Relaxed structures: WSe2 on Sb2Te3

In the stack, the two sheets are strained by up to about 3% to share a cell.

The stack (Sb8Se14Te12W7), relaxed in r2SCAN+rVV10:
41
Lattice="8.6349 0 0 -4.3175 7.478 0 0 0 28.312" pbc="T T F"
Te -0.001 0 7.032
Te 4.318 0.001 7.032
Te 2.159 3.738 7.032
Te 6.476 3.738 7.032
Sb 0 2.493 8.714
Sb 4.318 2.491 8.712
Sb -2.16 6.231 8.715
Sb 2.159 6.233 8.713
Te 2.158 1.245 10.692
Te 6.476 1.245 10.694
Te -0.002 4.984 10.691
Te 4.32 4.988 10.693
Sb 4.318 -0.001 12.662
Sb -2.156 3.743 12.662
Sb 2.155 3.738 12.661
Sb -4.316 7.475 12.668
Te 4.309 2.487 14.337
Te 0.008 2.502 14.357
Te -2.162 6.232 14.36
Te 2.162 6.228 14.358
Se 2.161 0.532 17.957
Se 7.704 1.589 17.964
Se 4.633 2.664 17.983
Se 1.547 3.732 17.954
Se -1.539 4.793 17.959
Se 4.014 5.866 17.956
Se 0.92 6.941 17.962
W 0.31 0.169 19.642
W 2.775 2.309 19.647
W -0.305 3.373 19.641
W 5.247 4.447 19.65
W 2.16 5.513 19.639
W -0.927 6.579 19.642
W 5.861 1.235 19.655
Se 2.159 0.525 21.326
Se -0.919 1.594 21.328
Se 4.627 2.665 21.333
Se 1.543 3.735 21.324
Se -1.536 4.799 21.327
Se 4.008 5.87 21.326
Se 0.923 6.931 21.327
